Relaxed surfaces of Ac2TeSb (R-3m)

Miller indices refer to the conventional cell with roughly a = 4.7 Å, c = 23.2 Å. A slab's termination, or an adsorbate's site, needn't be the most stable one. Unless it was free, the lattice is the bulk crystal's, which may come from another functional.

A (10-14) slab (6 Ac, 3 Sb and 3 Te atoms), relaxed in RPBE:
12
Lattice="4.8143 0 0 0 9.6265 0 0 0 22.7048" pbc="T T F"
Te 2.407 2.415 7.839
Sb 2.407 7.203 7.808
Ac 0 4.899 8.106
Ac 0 9.538 8.124
Ac 2.407 7.282 11.319
Sb 0 0 11.352
Ac 2.407 2.345 11.386
Te 0 4.813 11.352
Ac 0 0.089 14.581
Ac 0 4.727 14.599
Sb 2.407 2.423 14.896
Te 2.407 7.212 14.865

A (10-14) slab with H added as an adsorbate (12 Ac, 1 H, 6 Sb and 6 Te atoms), relaxed in RPBE with the first 16 atoms held:
25
Lattice="-9.6285 0 0 -4.8143 -9.6265 0 0 0 22.7048" pbc="T T F"
Te -12.036 -7.212 6.589
Te -7.221 -7.212 6.589
Sb -7.221 -2.423 6.558
Sb -2.407 -2.423 6.558
Ac -9.629 -4.727 6.856
Ac -4.814 -4.727 6.856
Ac -9.629 -0.089 6.874
Ac -4.814 -0.089 6.874
Ac -12.036 -7.282 10.136
Ac -7.221 -7.282 10.136
Te -9.629 -4.813 10.102
Te -4.814 -4.813 10.102
Ac -7.221 -2.345 10.069
Ac -2.407 -2.345 10.069
Sb -4.814 0 10.102
Sb 0 0 10.102
Ac -9.628 -9.625 13.318
Ac -9.629 -4.797 13.337
Ac -4.814 -9.289 13.456
Sb -11.815 -7.198 13.484
Sb -7.441 -7.198 13.485
Ac -4.814 -5.161 13.502
Te -7.212 -2.418 13.614
Te -2.416 -2.417 13.614
H -4.813 -7.223 14.652

A (10-14) slab with H added as an adsorbate (12 Ac, 1 H, 6 Sb and 6 Te atoms), relaxed in RPBE with the first 16 atoms held:
25
Lattice="-9.6285 0 0 -4.8143 -9.6265 0 0 0 22.7048" pbc="T T F"
Te -12.036 -7.212 6.589
Te -7.221 -7.212 6.589
Sb -7.221 -2.423 6.558
Sb -2.407 -2.423 6.558
Ac -9.629 -4.727 6.856
Ac -4.814 -4.727 6.856
Ac -9.629 -0.089 6.874
Ac -4.814 -0.089 6.874
Ac -12.036 -7.282 10.136
Ac -7.221 -7.282 10.136
Te -9.629 -4.813 10.102
Te -4.814 -4.813 10.102
Ac -7.221 -2.345 10.069
Ac -2.407 -2.345 10.069
Sb -4.814 0 10.102
Sb 0 0 10.102
Ac -4.814 -9.566 13.342
Ac -9.629 -9.534 13.339
Ac -4.812 -4.917 13.362
Sb -12.061 -7.234 13.594
Sb -7.195 -7.234 13.59
Te -7.181 -2.397 13.556
Te -2.446 -2.397 13.558
Ac -9.626 -4.874 13.819
H -9.63 -4.563 16.011

A (10-14) slab (12 Ac, 6 Sb and 6 Te atoms), relaxed in RPBE with the first 16 atoms held:
24
Lattice="-9.6285 0 0 -4.8143 -9.6265 0 0 0 22.7048" pbc="T T F"
Te -12.036 -7.212 6.589
Te -7.221 -7.212 6.589
Sb -7.221 -2.423 6.558
Sb -2.407 -2.423 6.558
Ac -9.629 -4.727 6.856
Ac -4.814 -4.727 6.856
Ac -9.629 -0.089 6.874
Ac -4.814 -0.089 6.874
Ac -12.036 -7.282 10.136
Ac -7.221 -7.282 10.136
Te -9.629 -4.813 10.102
Te -4.814 -4.813 10.102
Ac -7.221 -2.345 10.069
Ac -2.407 -2.345 10.069
Sb -4.814 0 10.102
Sb 0 0 10.102
Ac -9.628 -9.534 13.327
Ac -4.814 -9.534 13.327
Ac -9.628 -4.899 13.342
Ac -4.814 -4.898 13.343
Sb -12.036 -7.201 13.639
Sb -7.221 -7.201 13.639
Te -7.221 -2.414 13.619
Te -2.407 -2.414 13.619

A (10-14) slab with CO added as an adsorbate (12 Ac, 1 C, 1 O, 6 Sb and 6 Te atoms), relaxed in RPBE with the first 16 atoms held:
26
Lattice="-9.6285 0 0 -4.8143 -9.6265 0 0 0 22.7048" pbc="T T F"
Te -12.036 -7.212 6.589
Te -7.221 -7.212 6.589
Sb -7.221 -2.423 6.558
Sb -2.407 -2.423 6.558
Ac -9.629 -4.727 6.856
Ac -4.814 -4.727 6.856
Ac -9.629 -0.089 6.874
Ac -4.814 -0.089 6.874
Ac -12.036 -7.282 10.136
Ac -7.221 -7.282 10.136
Te -9.629 -4.813 10.102
Te -4.814 -4.813 10.102
Ac -7.221 -2.345 10.069
Ac -2.407 -2.345 10.069
Sb -4.814 0 10.102
Sb 0 0 10.102
Ac -9.628 -9.569 13.333
Ac -4.814 -9.552 13.33
Ac -9.629 -4.914 13.35
Ac -4.814 -4.943 13.426
Sb -12.017 -7.237 13.627
Sb -7.24 -7.237 13.626
Te -7.237 -2.424 13.602
Te -2.392 -2.424 13.602
C -4.812 -5.787 16.1
O -4.812 -6.206 17.174

A (10-14) slab with CO added as an adsorbate (12 Ac, 1 C, 1 O, 6 Sb and 6 Te atoms), relaxed in RPBE with the first 16 atoms held:
26
Lattice="-9.6285 0 0 -4.8143 -9.6265 0 0 0 22.7048" pbc="T T F"
Te -12.036 -7.212 6.589
Te -7.221 -7.212 6.589
Sb -7.221 -2.423 6.558
Sb -2.407 -2.423 6.558
Ac -9.629 -4.727 6.856
Ac -4.814 -4.727 6.856
Ac -9.629 -0.089 6.874
Ac -4.814 -0.089 6.874
Ac -12.036 -7.282 10.136
Ac -7.221 -7.282 10.136
Te -9.629 -4.813 10.102
Te -4.814 -4.813 10.102
Ac -7.221 -2.345 10.069
Ac -2.407 -2.345 10.069
Sb -4.814 0 10.102
Sb 0 0 10.102
Ac -9.629 -9.608 13.334
Ac -9.629 -4.815 13.35
Ac -4.814 -9.348 13.527
Sb -11.898 -7.194 13.501
Sb -7.359 -7.195 13.502
Ac -4.815 -5.036 13.55
Te -7.214 -2.417 13.603
Te -2.415 -2.416 13.603
C -4.813 -7.376 15.317
O -4.813 -6.364 15.979
